Relaxed structures from a DFT study of Ni on Ga's site at the threading edge (a-type) dislocation in GaN (P63mc)

They can include metastable forms and reference structures, such as a clean host or a free molecule. Learned potentials proposed many of the starting structures, and made any amorphous part.

The defect in the dipole's cell (Ga339N340Ni, net moment 3 μB), relaxed in r2SCAN:
680
Lattice="27.1054 0 -0.0001 1.511 27.6512 -0.0001 0 0 10.3674" pbc="T T T"
Ga 22.859 1.603 -0.001
Ga 12.82 1.769 -0.001
Ga 26.247 1.753 0
Ga 2.555 1.934 0
Ga 9.427 1.946 -0.001
Ga 4.121 4.735 0.001
Ga 7.867 4.753 0.001
Ga 17.975 9.81 0.002
Ga 21.074 9.772 0.002
Ga 14.912 9.947 0.001
Ga 24.163 9.853 0.002
Ga 27.193 10.047 0.002
Ga 11.896 10.133 0.001
Ga 19.527 12.547 0.005
Ga 22.571 12.569 0.005
Ga 16.501 12.698 0.002
Ga 25.584 12.769 0.001
Ga 13.504 12.899 0.001
Ga 1.441 13.059 0
Ga 10.528 13.125 0.001
Ga 4.45 13.267 0
Ga 7.514 13.287 0
Ga 18.07 15.431 0.004
Ga 24.001 15.475 0.004
Ga 15.087 15.667 0.002
Ga 26.972 15.769 0.001
Ga 12.084 15.865 0.003
Ga 2.891 15.974 0.003
Ga 9.048 16.015 0.003
Ga 5.968 16.056 0.002
Ga 19.65 18.084 0
Ga 22.414 18.102 0.001
Ga 16.736 18.419 0.005
Ga 25.325 18.48 0.005
Ga 13.704 18.607 0.004
Ga 1.268 18.684 0.004
Ga 10.625 18.747 0.004
Ga 4.376 18.796 0.003
Ga 7.507 18.816 0.003
Ga 18.852 21.108 0.001
Ga 23.208 21.131 0
Ga 15.577 21.287 -0.001
Ga 26.497 21.334 -0.001
Ga 12.341 21.447 0
Ga 2.652 21.488 0
Ga 9.118 21.541 0.001
Ga 5.891 21.557 0.001
Ga 21.031 23.698 0.005
Ga 17.528 23.895 0.004
Ga 24.543 23.914 0.005
Ga 14.145 24.077 0
Ga 27.946 24.1 0
Ga 4.196 24.242 0
Ga 10.809 24.226 0
Ga 7.506 24.284 0
Ga 19.346 26.492 -0.001
Ga 22.718 26.494 -0.001
Ga 15.942 26.661 0.001
Ga 26.138 26.665 0.002
Ga 2.441 26.841 0.001
Ga 12.555 26.838 0
Ga 5.834 26.992 -0.001
Ga 9.176 26.991 -0.001
N 17.977 9.817 1.947
N 21.077 9.779 1.946
N 24.17 9.859 1.945
N 14.906 9.957 1.948
N 11.878 10.147 1.946
N 27.21 10.055 1.944
N 3.035 10.377 1.925
N 8.943 10.419 1.925
N 5.988 10.651 1.902
N 19.526 12.559 1.937
N 22.573 12.58 1.936
N 16.504 12.707 1.943
N 25.581 12.777 1.94
N 13.509 12.918 1.946
N 1.435 13.069 1.939
N 10.533 13.137 1.94
N 4.437 13.295 1.931
N 7.526 13.316 1.931
N 21.037 15.295 1.914
N 18.046 15.431 1.933
N 24.023 15.474 1.932
N 15.084 15.687 1.945
N 26.972 15.784 1.942
N 12.089 15.882 1.945
N 2.885 15.991 1.941
N 9.058 16.033 1.942
N 5.969 16.07 1.941
N 19.572 18.111 1.91
N 22.488 18.128 1.91
N 16.693 18.442 1.942
N 25.363 18.499 1.94
N 13.685 18.623 1.946
N 1.284 18.696 1.945
N 4.382 18.802 1.947
N 7.51 18.822 1.947
N 10.623 18.758 1.947
N 18.589 21.155 1.93
N 23.465 21.175 1.929
N 15.492 21.301 1.95
N 26.578 21.342 1.949
N 19.521 1.532 1.964
N 16.192 1.588 1.965
N 22.857 1.575 1.965
N 12.818 1.746 1.965
N 26.25 1.726 1.964
N 2.559 1.909 1.967
N 9.422 1.925 1.968
N 5.995 2.087 1.974
N 17.881 4.279 1.96
N 21.164 4.265 1.96
N 24.472 4.335 1.961
N 14.586 4.372 1.961
N 0.73 4.495 1.964
N 11.242 4.536 1.964
N 4.168 4.707 1.973
N 7.818 4.726 1.973
N 19.524 7.01 1.954
N 22.733 7.031 1.954
N 16.323 7.075 1.955
N 25.955 7.145 1.955
N 13.12 7.214 1.956
N 2.092 7.361 1.953
N 9.892 7.414 1.954
N 5.211 7.797 1.952
N 6.78 7.807 1.953
N 12.316 21.448 1.953
N 2.677 21.484 1.953
N 9.114 21.537 1.954
N 5.898 21.551 1.954
N 21.031 23.639 1.981
N 17.514 23.885 1.969
N 24.556 23.9 1.969
N 14.137 24.062 1.961
N 27.955 24.081 1.961
N 4.198 24.223 1.961
N 10.809 24.211 1.961
N 7.507 24.268 1.961
N 19.351 26.461 1.97
N 22.714 26.461 1.97
N 15.941 26.637 1.966
N 26.14 26.636 1.966
N 2.442 26.813 1.964
N 12.555 26.814 1.964
N 5.831 26.967 1.966
N 9.18 26.967 1.967
Ga 19.916 19.935 2.495
Ga 22.142 19.951 2.494
Ga 17.85 0.674 2.591
Ga 21.192 0.672 2.591
Ga 14.472 0.827 2.592
Ga 24.585 0.823 2.593
Ga 0.888 1 2.594
Ga 11.085 1.004 2.593
Ga 4.308 1.17 2.591
Ga 7.681 1.172 2.591
Ga 16.217 3.438 2.592
Ga 19.52 3.381 2.592
Ga 22.83 3.422 2.592
Ga 12.881 3.588 2.592
Ga 26.185 3.565 2.592
Ga 2.483 3.751 2.597
Ga 9.499 3.769 2.596
Ga 5.995 3.966 2.597
Ga 17.908 6.123 2.593
Ga 21.135 6.107 2.592
Ga 14.686 6.217 2.592
Ga 24.374 6.176 2.592
Ga 0.529 6.332 2.591
Ga 11.449 6.378 2.591
Ga 3.818 6.532 2.593
Ga 8.175 6.553 2.593
Ga 19.519 8.848 2.595
Ga 16.401 8.917 2.596
Ga 22.65 8.868 2.595
Ga 25.757 8.981 2.596
Ga 13.324 9.059 2.596
Ga 1.7 9.187 2.597
Ga 10.291 9.247 2.597
Ga 4.61 9.554 2.591
Ga 7.378 9.57 2.59
Ga 17.979 11.649 2.595
Ga 21.057 11.608 2.594
Ga 24.131 11.691 2.594
Ga 14.946 11.8 2.595
Ga 27.151 11.897 2.593
Ga 11.947 11.999 2.593
Ga 3.007 12.198 2.593
Ga 8.973 12.241 2.593
Ga 5.988 12.407 2.592
Ga 19.514 14.378 2.581
Ga 22.572 14.399 2.581
Ga 16.5 14.54 2.592
Ga 25.581 14.607 2.591
Ga 13.525 14.767 2.593
Ga 1.436 14.899 2.593
Ga 10.53 14.97 2.593
Ga 4.446 15.099 2.595
Ga 7.507 15.12 2.595
Ga 21.036 17.088 2.566
Ga 18.058 17.248 2.588
Ga 24.013 17.29 2.588
Ga 15.131 17.533 2.593
Ga 26.936 17.62 2.593
Ga 12.116 17.719 2.593
Ga 2.86 17.814 2.594
Ga 5.952 17.891 2.594
Ga 9.053 17.856 2.594
Ga 16.984 20.263 2.588
Ga 25.08 20.313 2.588
Ga 13.86 20.454 2.587
Ga 28.221 20.519 2.588
Ga 4.306 20.629 2.59
Ga 10.692 20.588 2.59
Ga 7.504 20.651 2.591
Ga 19.16 22.912 2.592
Ga 22.905 22.93 2.592
Ga 15.763 23.12 2.586
Ga 26.316 23.157 2.586
Ga 2.561 23.312 2.588
Ga 12.434 23.279 2.588
Ga 5.864 23.384 2.59
Ga 9.145 23.372 2.59
Ga 21.031 25.545 2.588
Ga 17.6 25.719 2.591
Ga 24.471 25.731 2.591
Ga 14.206 25.896 2.591
Ga 27.884 25.912 2.591
Ga 4.167 26.062 2.591
Ga 7.506 26.111 2.59
Ga 10.837 26.052 2.591
N 17.912 6.127 4.546
N 21.128 6.113 4.546
N 14.71 6.217 4.545
N 24.349 6.181 4.545
N 0.448 6.323 4.542
N 11.534 6.365 4.542
N 3.562 6.49 4.522
N 8.438 6.51 4.522
N 19.516 8.843 4.539
N 16.403 8.907 4.539
N 22.644 8.862 4.538
N 13.341 9.043 4.538
N 25.741 8.969 4.537
N 1.662 9.167 4.533
N 10.333 9.223 4.534
N 4.539 9.539 4.503
N 7.453 9.555 4.503
N 17.968 11.632 4.534
N 21.056 11.594 4.533
N 24.14 11.673 4.532
N 14.939 11.783 4.537
N 27.157 11.882 4.534
N 11.943 11.979 4.537
N 3.003 12.193 4.524
N 8.979 12.235 4.525
N 5.989 12.371 4.513
N 19.499 14.348 4.516
N 22.589 14.369 4.516
N 16.493 14.527 4.531
N 25.59 14.597 4.53
N 13.518 14.747 4.538
N 1.443 14.889 4.532
N 10.523 14.958 4.535
N 4.452 15.083 4.529
N 7.5 15.104 4.53
N 21.038 17.015 4.486
N 18.083 17.246 4.517
N 23.991 17.289 4.516
N 15.149 17.518 4.538
N 26.92 17.611 4.536
N 12.12 17.709 4.54
N 2.855 17.806 4.537
N 9.049 17.848 4.539
N 5.948 17.885 4.538
N 20.246 19.858 4.543
N 21.815 19.869 4.543
N 17.134 20.252 4.545
N 24.934 20.305 4.544
N 13.906 20.451 4.548
N 28.176 20.521 4.547
N 4.293 20.634 4.546
N 10.704 20.59 4.547
N 7.502 20.655 4.546
N 17.846 0.697 4.558
N 21.196 0.698 4.558
N 14.472 0.85 4.556
N 24.584 0.852 4.556
N 0.886 1.029 4.558
N 11.086 1.028 4.558
N 4.312 1.204 4.562
N 7.676 1.204 4.562
N 19.519 3.396 4.553
N 22.829 3.442 4.553
N 16.217 3.454 4.553
N 12.889 3.603 4.553
N 26.177 3.584 4.553
N 2.47 3.765 4.561
N 9.513 3.78 4.561
N 5.996 4.026 4.574
N 19.208 22.938 4.565
N 22.859 22.958 4.564
N 15.784 23.13 4.556
N 26.296 23.171 4.555
N 2.554 23.33 4.553
N 12.44 23.293 4.553
N 5.862 23.4 4.551
N 9.145 23.386 4.552
N 21.032 25.578 4.566
N 17.604 25.74 4.559
N 24.467 25.755 4.559
N 14.208 25.919 4.556
N 27.882 25.939 4.556
N 4.169 26.09 4.557
N 7.505 26.133 4.556
N 10.834 26.076 4.557
Ga 4.884 7.715 5.087
Ga 7.111 7.73 5.087
Ga 16.189 1.613 5.182
Ga 19.52 1.554 5.182
Ga 22.859 1.603 5.183
Ga 12.82 1.769 5.183
Ga 26.247 1.753 5.183
Ga 2.555 1.934 5.183
Ga 9.427 1.946 5.183
Ga 5.995 2.12 5.181
Ga 17.882 4.293 5.182
Ga 21.162 4.28 5.182
Ga 14.592 4.386 5.18
Ga 24.465 4.353 5.18
Ga 0.71 4.509 5.178
Ga 11.263 4.545 5.178
Ga 4.121 4.734 5.185
Ga 7.867 4.753 5.185
Ga 19.522 7.014 5.182
Ga 22.72 7.036 5.182
Ga 16.334 7.077 5.182
Ga 25.91 7.146 5.18
Ga 13.167 7.211 5.179
Ga 1.946 7.352 5.18
Ga 10.043 7.402 5.18
Ga 17.974 9.809 5.186
Ga 21.074 9.773 5.185
Ga 14.911 9.946 5.185
Ga 24.165 9.852 5.186
Ga 27.194 10.046 5.185
Ga 11.896 10.132 5.185
Ga 3.012 10.376 5.18
Ga 8.969 10.417 5.18
Ga 5.99 10.575 5.168
Ga 19.519 12.545 5.184
Ga 22.579 12.567 5.184
Ga 16.497 12.695 5.185
Ga 25.588 12.766 5.185
Ga 13.502 12.899 5.185
Ga 1.443 13.059 5.184
Ga 10.527 13.126 5.184
Ga 4.451 13.267 5.184
Ga 7.514 13.287 5.184
Ga 21.038 15.258 5.172
Ga 18.055 15.423 5.181
Ga 24.017 15.467 5.181
Ga 15.081 15.666 5.186
Ga 26.978 15.769 5.185
Ga 12.082 15.865 5.187
Ga 2.894 15.974 5.187
Ga 9.047 16.016 5.187
Ga 5.968 16.056 5.186
Ga 19.649 18.093 5.179
Ga 22.414 18.111 5.179
Ga 16.735 18.418 5.188
Ga 25.325 18.479 5.189
Ga 13.703 18.607 5.188
Ga 1.268 18.684 5.188
Ga 10.625 18.748 5.187
Ga 4.376 18.796 5.187
Ga 7.507 18.816 5.187
Ga 18.852 21.111 5.185
Ga 23.208 21.134 5.184
Ga 15.577 21.287 5.183
Ga 26.497 21.333 5.183
Ga 12.341 21.448 5.184
Ga 2.652 21.488 5.184
Ga 9.118 21.542 5.184
Ga 5.891 21.557 5.184
Ga 21.031 23.699 5.189
Ga 17.528 23.896 5.188
Ga 24.543 23.914 5.188
Ga 14.145 24.077 5.184
Ga 27.946 24.1 5.184
Ga 4.196 24.242 5.183
Ga 10.809 24.227 5.183
Ga 7.506 24.284 5.183
Ga 19.346 26.493 5.183
Ga 22.719 26.495 5.183
Ga 15.941 26.661 5.185
Ga 26.139 26.665 5.185
Ga 2.441 26.841 5.184
Ga 12.554 26.838 5.184
Ga 5.834 26.992 5.183
Ga 9.176 26.991 5.183
N 19.521 1.532 7.147
N 16.192 1.588 7.149
N 22.857 1.575 7.149
N 12.818 1.746 7.148
N 26.25 1.726 7.148
N 17.881 4.279 7.144
N 21.164 4.265 7.143
N 24.472 4.335 7.145
N 14.586 4.372 7.145
N 0.73 4.495 7.147
N 11.242 4.536 7.148
N 19.524 7.01 7.138
N 22.733 7.031 7.138
N 16.323 7.076 7.139
N 25.955 7.145 7.139
N 13.121 7.214 7.14
N 2.092 7.361 7.137
N 9.892 7.414 7.137
N 5.211 7.797 7.136
N 6.78 7.807 7.137
N 17.978 9.818 7.131
N 21.077 9.779 7.129
N 24.17 9.86 7.13
N 14.906 9.957 7.132
N 11.878 10.147 7.13
N 27.21 10.055 7.128
N 3.034 10.377 7.109
N 8.942 10.419 7.109
N 5.988 10.651 7.085
N 19.527 12.562 7.119
N 22.572 12.584 7.119
N 16.504 12.708 7.127
N 25.58 12.777 7.124
N 13.51 12.918 7.13
N 1.435 13.069 7.122
N 10.533 13.137 7.123
N 4.437 13.295 7.115
N 7.526 13.316 7.115
N 21.037 15.294 7.09
N 18.05 15.431 7.114
N 24.02 15.473 7.113
N 15.086 15.687 7.13
N 26.971 15.784 7.126
N 12.089 15.881 7.129
N 2.884 15.991 7.125
N 9.058 16.033 7.126
N 5.969 16.07 7.125
N 19.574 18.108 7.092
N 22.485 18.125 7.092
N 16.694 18.442 7.125
N 25.363 18.499 7.124
N 13.686 18.623 7.13
N 1.284 18.696 7.128
N 4.382 18.802 7.13
N 7.51 18.822 7.131
N 10.623 18.758 7.131
N 18.589 21.154 7.114
N 23.464 21.174 7.114
N 15.492 21.301 7.133
N 26.578 21.342 7.133
N 12.316 21.448 7.137
N 2.677 21.484 7.136
N 9.114 21.537 7.138
N 5.898 21.551 7.138
N 14.137 24.062 7.145
N 27.955 24.081 7.145
N 4.198 24.223 7.144
N 10.809 24.211 7.145
N 7.507 24.268 7.145
N 15.941 26.637 7.15
N 26.14 26.636 7.149
N 2.442 26.813 7.148
N 12.555 26.814 7.148
N 2.559 1.909 7.151
N 9.422 1.925 7.151
N 5.995 2.087 7.158
N 4.168 4.707 7.156
N 7.818 4.726 7.157
N 21.031 23.639 7.165
N 17.514 23.885 7.153
N 24.556 23.899 7.152
N 19.351 26.461 7.154
N 22.714 26.461 7.154
N 5.831 26.967 7.15
N 9.18 26.967 7.15
Ga 19.915 19.932 7.679
Ga 22.142 19.948 7.678
Ga 17.85 0.674 7.775
Ga 21.192 0.672 7.775
Ga 14.472 0.827 7.776
Ga 24.585 0.823 7.776
Ga 0.888 1 7.777
Ga 11.085 1.004 7.777
Ga 4.308 1.17 7.775
Ga 7.681 1.172 7.775
Ga 16.217 3.438 7.775
Ga 19.52 3.381 7.775
Ga 22.83 3.422 7.775
Ga 12.881 3.588 7.776
Ga 26.185 3.565 7.776
Ga 2.482 3.751 7.781
Ga 9.499 3.769 7.78
Ga 5.995 3.966 7.781
Ga 17.908 6.123 7.776
Ga 21.135 6.107 7.776
Ga 14.686 6.218 7.776
Ga 24.374 6.176 7.776
Ga 0.529 6.332 7.775
Ga 11.449 6.378 7.775
Ga 3.818 6.532 7.777
Ga 8.175 6.553 7.777
Ga 19.519 8.849 7.778
Ga 16.402 8.918 7.779
Ga 22.65 8.869 7.779
Ga 25.756 8.982 7.78
Ga 13.324 9.059 7.78
Ga 1.7 9.187 7.781
Ga 10.291 9.247 7.781
Ga 4.61 9.554 7.774
Ga 7.378 9.57 7.773
Ga 21.057 11.608 7.776
Ga 17.981 11.651 7.779
Ga 24.129 11.693 7.778
Ga 14.946 11.801 7.779
Ga 27.15 11.898 7.777
Ga 11.947 11.999 7.777
Ga 3.006 12.198 7.776
Ga 8.973 12.241 7.776
Ga 5.987 12.407 7.776
Ga 19.518 14.381 7.771
Ga 22.568 14.402 7.77
Ga 16.503 14.54 7.777
Ga 25.578 14.608 7.776
Ga 13.527 14.767 7.776
Ga 1.435 14.899 7.777
Ga 10.531 14.97 7.777
Ga 4.445 15.099 7.779
Ga 7.507 15.12 7.778
Ga 21.036 17.083 7.757
Ga 18.058 17.248 7.77
Ga 24.013 17.29 7.77
Ga 15.132 17.533 7.777
Ga 26.936 17.62 7.777
Ga 12.116 17.719 7.777
Ga 2.86 17.814 7.778
Ga 5.952 17.891 7.777
Ga 9.053 17.856 7.777
Ga 16.984 20.264 7.771
Ga 25.08 20.313 7.771
Ga 13.86 20.454 7.771
Ga 28.221 20.519 7.772
Ga 4.306 20.629 7.774
Ga 10.692 20.588 7.773
Ga 7.504 20.651 7.774
Ga 19.16 22.911 7.776
Ga 22.904 22.93 7.776
Ga 15.763 23.12 7.769
Ga 26.316 23.157 7.77
Ga 2.561 23.312 7.772
Ga 12.434 23.279 7.772
Ga 5.864 23.384 7.773
Ga 9.145 23.372 7.773
Ga 21.031 25.544 7.772
Ga 17.6 25.719 7.775
Ga 24.471 25.731 7.775
Ga 14.206 25.896 7.775
Ga 27.884 25.911 7.775
Ga 4.167 26.062 7.774
Ga 7.506 26.111 7.774
Ga 10.837 26.052 7.774
N 17.846 0.697 9.742
N 21.195 0.698 9.742
N 14.472 0.85 9.74
N 24.584 0.851 9.74
N 0.886 1.029 9.741
N 11.086 1.028 9.742
N 4.312 1.204 9.746
N 7.676 1.204 9.746
N 19.519 3.396 9.736
N 22.829 3.442 9.736
N 16.217 3.454 9.737
N 12.889 3.603 9.737
N 26.177 3.584 9.737
N 2.47 3.765 9.745
N 9.513 3.78 9.745
N 17.912 6.127 9.73
N 21.128 6.113 9.729
N 14.71 6.217 9.729
N 24.349 6.181 9.728
N 0.447 6.324 9.725
N 11.534 6.365 9.726
N 3.561 6.49 9.706
N 8.438 6.511 9.706
N 19.516 8.842 9.723
N 16.404 8.908 9.723
N 22.644 8.862 9.722
N 13.342 9.043 9.722
N 25.74 8.971 9.72
N 1.661 9.168 9.716
N 10.334 9.224 9.718
N 4.538 9.539 9.687
N 7.453 9.556 9.687
N 17.973 11.635 9.718
N 21.056 11.591 9.715
N 24.135 11.677 9.717
N 14.942 11.785 9.721
N 27.154 11.883 9.718
N 11.944 11.979 9.721
N 3.002 12.193 9.708
N 8.979 12.235 9.709
N 5.989 12.372 9.697
N 19.506 14.35 9.702
N 22.582 14.371 9.701
N 16.505 14.531 9.717
N 25.578 14.6 9.715
N 13.523 14.748 9.722
N 1.439 14.889 9.716
N 10.525 14.958 9.718
N 4.451 15.083 9.713
N 7.5 15.104 9.714
N 21.039 16.999 9.675
N 18.084 17.248 9.698
N 23.991 17.291 9.698
N 15.15 17.519 9.722
N 26.919 17.611 9.719
N 12.121 17.708 9.724
N 2.855 17.806 9.721
N 9.05 17.848 9.722
N 5.948 17.885 9.722
N 20.245 19.849 9.727
N 21.816 19.86 9.726
N 17.134 20.252 9.729
N 24.934 20.305 9.728
N 13.906 20.451 9.732
N 28.176 20.521 9.73
N 4.292 20.634 9.73
N 10.704 20.589 9.73
N 7.502 20.655 9.73
N 19.209 22.936 9.748
N 22.858 22.956 9.748
N 15.784 23.129 9.74
N 26.296 23.17 9.739
N 2.554 23.33 9.736
N 12.44 23.293 9.737
N 5.862 23.4 9.735
N 9.145 23.386 9.735
N 21.032 25.577 9.749
N 17.605 25.739 9.743
N 24.466 25.755 9.743
N 14.208 25.918 9.74
N 27.882 25.939 9.74
N 4.169 26.09 9.74
N 7.505 26.133 9.739
N 10.834 26.076 9.74
N 5.996 4.026 9.757
Ga 4.884 7.715 10.271
Ga 7.111 7.73 10.271
Ga 16.189 1.613 10.366
Ga 19.52 1.554 10.366
Ga 5.995 2.12 10.364
Ga 17.882 4.293 10.365
Ga 21.162 4.28 10.365
Ga 14.592 4.386 10.364
Ga 24.465 4.353 10.364
Ga 0.71 4.509 10.362
Ga 11.263 4.545 10.361
Ga 19.522 7.014 10.366
Ga 22.72 7.035 10.366
Ga 16.334 7.077 10.365
Ga 25.91 7.147 10.364
Ga 13.167 7.212 10.363
Ga 1.945 7.353 10.364
Ga 10.043 7.402 10.364
Ga 3.012 10.376 10.364
Ga 8.969 10.417 10.364
Ga 5.99 10.575 10.352
Ni 21.038 15.249 10.362
